Relaxed structures from a DFT study of HNEt2 adsorbed on bare Ge(100), with buckled dimers (p(2×2))

They can include metastable forms and reference structures, such as a clean host or a free molecule. Learned potentials proposed many of the starting structures, and made any amorphous part.

A slab (C4Ge56H27N), relaxed in r2SCAN+rVV10 with the first 32 atoms held:
88
Lattice="11.3135 0 0 0 11.3135 0 0 0 31" pbc="T T F"
H 3.683 0.842 5.007
H 9.322 0.855 5
H 4.815 1.974 5.007
H 10.459 1.992 5
H 0.855 3.665 5
H 6.498 3.683 5.007
H 1.992 4.802 5
H 7.63 4.815 5.007
H 3.665 6.511 5
H 9.34 6.498 5.007
H 4.802 7.649 5
H 10.472 7.63 5.007
H 0.842 9.34 5.007
H 6.511 9.322 5
H 1.974 10.472 5.007
H 7.649 10.459 5
Ge 2.828 0 5.938
Ge 8.485 0 5.938
Ge 0 2.828 5.938
Ge 5.657 2.828 5.938
Ge 2.828 5.657 5.938
Ge 8.485 5.657 5.938
Ge 0 8.485 5.938
Ge 5.657 8.485 5.938
Ge 1.414 1.414 7.353
Ge 7.071 1.414 7.353
Ge 4.243 4.243 7.353
Ge 9.899 4.243 7.353
Ge 1.414 7.071 7.353
Ge 7.071 7.071 7.353
Ge 4.243 9.899 7.353
Ge 9.899 9.899 7.353
Ge 11.302 0.008 8.762
Ge 8.527 2.782 8.762
Ge 2.784 2.874 8.758
Ge 0.006 5.649 8.759
Ge 5.646 5.665 8.761
Ge 2.867 8.441 8.758
Ge 8.445 8.53 8.761
Ge 5.675 11.306 8.757
Ge 4.226 1.433 10.067
Ge 7.088 4.218 10.082
Ge 9.885 7.098 10.083
Ge 1.429 9.871 10.082
Ge 9.915 1.392 10.269
Ge 1.385 4.26 10.26
Ge 4.259 7.05 10.259
Ge 7.062 9.929 10.264
Ge 2.827 0.013 11.432
Ge 5.64 2.834 11.471
Ge 8.482 5.661 11.454
Ge 11.287 8.504 11.478
Ge 8.494 0 11.748
Ge 11.312 2.823 11.725
Ge 2.803 5.667 11.715
Ge 5.65 8.503 11.699
Ge 1.561 1.383 13.005
Ge 7.206 7.111 13.028
Ge 4.083 9.886 13.024
Ge 7.093 1.581 13.067
Ge 4.168 4.092 13.061
Ge 9.749 4.234 13.052
Ge 1.443 7.248 13.056
Ge 9.903 9.75 13.083
Ge 4.95 0.702 13.831
Ge 6.302 4.992 13.817
Ge 10.617 6.376 13.837
Ge 0.654 10.674 14.104
Ge 3.23 2.361 14.63
Ge 7.998 3.337 14.634
Ge 8.898 8.038 14.645
Ge 2.448 8.906 14.66
H 9.887 1.209 15.201
H 0.777 1.067 15.922
N 0.221 0.211 15.985
H 9.503 11.016 16.017
C 10.104 0.611 16.091
H 11.293 8.849 16.496
H 1.791 10.551 16.937
C 0.742 10.761 17.154
C 9.783 1.397 17.346
H 8.757 1.76 17.281
H 10.431 2.272 17.44
C 11.301 9.473 17.392
H 10.267 9.645 17.694
H 0.705 0.094 18.034
H 9.875 0.793 18.249
H 0.482 8.909 18.183

A slab (C4Ge56H27N), relaxed in r2SCAN+rVV10 with the first 32 atoms held:
88
Lattice="11.3135 0 0 0 11.3135 0 0 0 31" pbc="T T F"
H 3.683 0.842 5.007
H 9.322 0.855 5
H 4.815 1.974 5.007
H 10.459 1.992 5
H 0.855 3.665 5
H 6.498 3.683 5.007
H 1.992 4.802 5
H 7.63 4.815 5.007
H 3.665 6.511 5
H 9.34 6.498 5.007
H 4.802 7.649 5
H 10.472 7.63 5.007
H 0.842 9.34 5.007
H 6.511 9.322 5
H 1.974 10.472 5.007
H 7.649 10.459 5
Ge 2.828 0 5.938
Ge 8.485 0 5.938
Ge 0 2.828 5.938
Ge 5.657 2.828 5.938
Ge 2.828 5.657 5.938
Ge 8.485 5.657 5.938
Ge 0 8.485 5.938
Ge 5.657 8.485 5.938
Ge 1.414 1.414 7.353
Ge 7.071 1.414 7.353
Ge 4.243 4.243 7.353
Ge 9.899 4.243 7.353
Ge 1.414 7.071 7.353
Ge 7.071 7.071 7.353
Ge 4.243 9.899 7.353
Ge 9.899 9.899 7.353
Ge 11.303 0.008 8.76
Ge 8.524 2.784 8.758
Ge 2.789 2.873 8.761
Ge 0.022 5.648 8.756
Ge 5.647 5.665 8.763
Ge 2.87 8.438 8.762
Ge 8.44 8.53 8.758
Ge 5.661 11.309 8.761
Ge 4.23 1.448 10.09
Ge 7.087 4.214 10.083
Ge 9.889 7.092 10.063
Ge 1.434 9.877 10.082
Ge 9.915 1.393 10.259
Ge 1.409 4.271 10.266
Ge 4.258 7.047 10.27
Ge 7.039 9.917 10.259
Ge 8.493 5.668 11.424
Ge 2.827 0.004 11.457
Ge 5.63 2.857 11.49
Ge 11.298 8.494 11.47
Ge 8.457 0.01 11.714
Ge 11.309 2.844 11.699
Ge 5.653 8.479 11.725
Ge 2.84 5.656 11.754
Ge 1.55 1.453 13.029
Ge 9.738 4.22 13.024
Ge 7.224 7.036 12.988
Ge 7.093 1.585 13.057
Ge 4.247 4.102 13.107
Ge 1.43 7.233 13.064
Ge 9.823 9.75 13.059
Ge 4.086 9.884 13.058
Ge 4.952 0.715 13.84
Ge 10.602 6.352 13.828
Ge 0.642 10.648 13.818
Ge 6.331 5.021 14.109
Ge 8.886 8.014 14.62
Ge 2.328 8.985 14.635
Ge 3.236 2.378 14.654
Ge 8.106 3.238 14.659
H 4.556 7.153 15.18
H 6.697 6.684 15.915
H 3.93 5.739 16.009
N 6.019 5.918 15.984
C 4.67 6.539 16.078
H 5.511 3.259 16.504
H 7.445 4.781 16.976
C 6.42 5.104 17.165
H 3.536 7.923 17.239
C 4.48 7.383 17.323
C 5.524 3.908 17.383
H 5.278 8.124 17.419
H 4.496 4.19 17.609
H 6.432 5.755 18.042
H 5.904 3.322 18.221
H 4.449 6.782 18.232

A slab (C4Ge56H27N), relaxed in r2SCAN+rVV10 with the first 32 atoms held:
88
Lattice="11.3135 0 0 0 11.3135 0 0 0 31" pbc="T T F"
H 3.683 0.842 5.007
H 9.322 0.855 5
H 4.815 1.974 5.007
H 10.459 1.992 5
H 0.855 3.665 5
H 6.498 3.683 5.007
H 1.992 4.802 5
H 7.63 4.815 5.007
H 3.665 6.511 5
H 9.34 6.498 5.007
H 4.802 7.649 5
H 10.472 7.63 5.007
H 0.842 9.34 5.007
H 6.511 9.322 5
H 1.974 10.472 5.007
H 7.649 10.459 5
Ge 2.828 0 5.938
Ge 8.485 0 5.938
Ge 0 2.828 5.938
Ge 5.657 2.828 5.938
Ge 2.828 5.657 5.938
Ge 8.485 5.657 5.938
Ge 0 8.485 5.938
Ge 5.657 8.485 5.938
Ge 1.414 1.414 7.353
Ge 7.071 1.414 7.353
Ge 4.243 4.243 7.353
Ge 9.899 4.243 7.353
Ge 1.414 7.071 7.353
Ge 7.071 7.071 7.353
Ge 4.243 9.899 7.353
Ge 9.899 9.899 7.353
Ge 11.305 0.01 8.761
Ge 8.529 2.789 8.76
Ge 2.783 2.873 8.758
Ge 0.009 5.651 8.759
Ge 5.649 5.666 8.763
Ge 2.874 8.443 8.762
Ge 8.441 8.526 8.761
Ge 5.665 11.294 8.755
Ge 4.223 1.427 10.064
Ge 7.098 4.226 10.085
Ge 9.874 7.085 10.083
Ge 1.437 9.88 10.083
Ge 9.921 1.396 10.261
Ge 1.394 4.271 10.26
Ge 4.264 7.053 10.268
Ge 7.043 9.911 10.264
Ge 5.642 2.822 11.432
Ge 2.821 0.015 11.469
Ge 8.469 5.684 11.478
Ge 11.309 8.488 11.46
Ge 8.469 0.006 11.706
Ge 11.304 2.851 11.717
Ge 2.831 5.656 11.724
Ge 5.657 8.478 11.741
Ge 7.089 1.577 13.03
Ge 4.261 4.083 13.001
Ge 9.858 9.759 13.038
Ge 1.565 1.481 13.062
Ge 9.725 4.215 13.058
Ge 7.218 7.074 13.077
Ge 1.429 7.224 13.057
Ge 4.081 9.879 13.061
Ge 4.957 0.708 13.83
Ge 10.599 6.353 13.838
Ge 0.669 10.66 13.822
Ge 6.288 5.003 14.058
Ge 3.293 2.421 14.636
Ge 2.337 8.973 14.638
Ge 8.049 3.233 14.659
Ge 8.929 8.063 14.652
H 3.785 6.078 15.196
H 4.896 7.355 15.673
N 5.6 5.416 15.982
C 4.478 6.393 15.98
H 5.215 4.51 16.257
H 7.653 5.677 16.387
C 6.709 5.763 16.928
H 6.591 6.813 17.199
H 2.93 7.189 17.213
C 3.76 6.488 17.311
H 3.355 5.518 17.606
H 6.875 3.82 17.838
C 6.724 4.859 18.142
H 4.413 6.853 18.106
H 5.796 4.928 18.712
H 7.551 5.133 18.799

A slab (C4Ge56H27N), relaxed in r2SCAN+rVV10 with the first 32 atoms held:
88
Lattice="11.3135 0 0 0 11.3135 0 0 0 31" pbc="T T F"
H 3.683 0.842 5.007
H 9.322 0.855 5
H 4.815 1.974 5.007
H 10.459 1.992 5
H 0.855 3.665 5
H 6.498 3.683 5.007
H 1.992 4.802 5
H 7.63 4.815 5.007
H 3.665 6.511 5
H 9.34 6.498 5.007
H 4.802 7.649 5
H 10.472 7.63 5.007
H 0.842 9.34 5.007
H 6.511 9.322 5
H 1.974 10.472 5.007
H 7.649 10.459 5
Ge 2.828 0 5.938
Ge 8.485 0 5.938
Ge 0 2.828 5.938
Ge 5.657 2.828 5.938
Ge 2.828 5.657 5.938
Ge 8.485 5.657 5.938
Ge 0 8.485 5.938
Ge 5.657 8.485 5.938
Ge 1.414 1.414 7.353
Ge 7.071 1.414 7.353
Ge 4.243 4.243 7.353
Ge 9.899 4.243 7.353
Ge 1.414 7.071 7.353
Ge 7.071 7.071 7.353
Ge 4.243 9.899 7.353
Ge 9.899 9.899 7.353
Ge 11.307 0.007 8.761
Ge 8.53 2.781 8.76
Ge 2.784 2.878 8.76
Ge 0.01 5.65 8.762
Ge 5.639 5.664 8.756
Ge 2.867 8.441 8.762
Ge 8.446 8.531 8.758
Ge 5.667 11.306 8.76
Ge 4.224 1.443 10.077
Ge 7.087 4.223 10.068
Ge 9.887 7.105 10.081
Ge 1.427 9.872 10.09
Ge 9.928 1.392 10.264
Ge 1.393 4.265 10.268
Ge 4.251 7.04 10.261
Ge 7.054 9.921 10.259
Ge 8.482 5.656 11.424
Ge 2.83 0.005 11.453
Ge 5.669 2.823 11.471
Ge 0.026 8.466 11.492
Ge 11.309 2.836 11.727
Ge 2.82 5.654 11.743
Ge 5.662 8.468 11.696
Ge 8.509 11.296 11.722
Ge 9.735 4.28 12.995
Ge 7.221 7.078 13.02
Ge 4.111 9.869 13.018
Ge 1.562 1.426 13.056
Ge 7.144 1.566 13.058
Ge 4.206 4.069 13.068
Ge 1.422 7.215 13.087
Ge 9.857 9.707 13.079
Ge 5.015 0.668 13.818
Ge 6.349 4.948 13.818
Ge 0.687 10.595 13.831
Ge 10.682 6.276 14.108
Ge 3.317 2.316 14.646
Ge 8.073 3.301 14.626
Ge 2.42 8.952 14.631
Ge 8.865 8.023 14.676
H 11.31 3.622 15.042
H 1.519 4.26 15.645
C 0.464 4.121 15.892
N 11.181 5.484 16.004
H 1.619 6.585 16.254
H 11.131 8.289 16.422
H 10.267 5.393 16.45
C 0.726 6.367 16.845
H 0.746 2.304 16.971
C 0.281 3.277 17.137
H 10.533 3.113 17.336
C 0.042 7.644 17.272
H 1.039 5.795 17.722
H 10.421 7.444 17.802
H 0.705 8.194 17.939
H 0.746 3.717 18.02

The free adsorbate (C4H11N), relaxed in r2SCAN+rVV10:
16
C4H11N
C 0.486 -1.875 0.376
C 1.162 -0.523 0.218
N 0.641 0.217 -0.928
C -0.749 0.651 -0.827
C -1.095 1.543 0.365
H -0.564 -1.774 0.655
H 0.536 -2.436 -0.559
H 0.977 -2.455 1.158
H 1.083 0.034 1.167
H 2.229 -0.674 0.036
H 1.227 1.026 -1.094
H -1.384 -0.239 -0.816
H -0.985 1.177 -1.756
H -2.136 1.87 0.309
H -0.965 1.024 1.315
H -0.464 2.435 0.38
